Relaxed crystal structures

RbPO3 (Pnma), relaxed in r2SCAN:
{"group": "Pnma", "cell": {"a": 4.524, "b": 6.115, "c": 12.791}, "sites": [["Rb", "4c", 0.2226, 0.25, 0.0948], ["P", "4c", 0.329, 0.25, 0.8248], ["O", "4c", 0.1722, 0.25, 0.7114], ["O", "8d", 0.2286, 0.54, 0.3798]]}

BeP2O6 (I-42m), relaxed in r2SCAN:
{"group": "I-42m", "cell": {"a": 8.158, "c": 8.329}, "sites": [["Be", "4d", 0, 0.5, 0.25], ["P", "8g", 0.2576, 0, 0.5], ["O", "8i", 0.137, 0.137, 0.4329], ["O", "16j", 0.1502, 0.435, 0.1401]]}

MgP2O6 (I-42m), relaxed in r2SCAN:
{"group": "I-42m", "cell": {"a": 8.686, "c": 9.321}, "sites": [["Mg", "4d", 0, 0.5, 0.25], ["P", "8g", 0.2432, 0, 0.5], ["O", "8i", 0.1296, 0.1296, 0.4412], ["O", "16j", 0.1699, 0.4435, 0.1267]]}

H4P4O12 (I-4), relaxed in r2SCAN:
{"group": "I-4", "cell": {"a": 10.839, "c": 5.413}, "sites": [["P", "8g", 0.1114, 0.1487, 0.0636], ["O", "8g", 0.1384, 0.0331, 0.8882], ["O", "8g", 0.1653, 0.121, 0.3177], ["O", "8g", 0.1454, 0.263, 0.9358], ["H", "8g", 0.2427, 0.1696, 0.3696]]}

B4P2O11 (C2), relaxed in r2SCAN:
{"group": "C2", "cell": {"a": 15.275, "b": 7.564, "c": 4.495, "beta": 102.28}, "sites": [["B", "4c", 0.084, 0.0939, 0.0861], ["B", "4c", 0.192, 0.8575, 0.2859], ["P", "4c", 0.2537, 0.1791, 0.1657], ["O", "2a", 0, 0.1599, 0], ["O", "4c", 0.1051, 0.9258, 0.1604], ["O", "4c", 0.1515, 0.2228, 0.1004], ["O", "4c", 0.265, 0.9879, 0.2763], ["O", "4c", 0.2881, 0.1962, 0.872], ["O", "4c", 0.3044, 0.3112, 0.3932]]}

B4P2O11 (Cm), relaxed in r2SCAN:
{"group": "Cm", "cell": {"a": 8.652, "b": 14.654, "c": 4.553, "beta": 118.25}, "sites": [["B", "4b", 0.0254, 0.0849, 0.7879], ["B", "4b", 0.78, 0.1913, 0.61], ["P", "4b", 0.1025, 0.2569, -0.0468], ["O", "2a", 0.0959, 0, 0.8337], ["O", "4b", 0.8556, 0.1056, 0.6014], ["O", "4b", 0.1498, 0.1537, 0.9609], ["O", "4b", 1.1265, 0.2855, 0.2943], ["O", "4b", 0.4089, 0.2324, 0.6968], ["O", "4b", 0.2223, 0.3143, -0.1309]]}
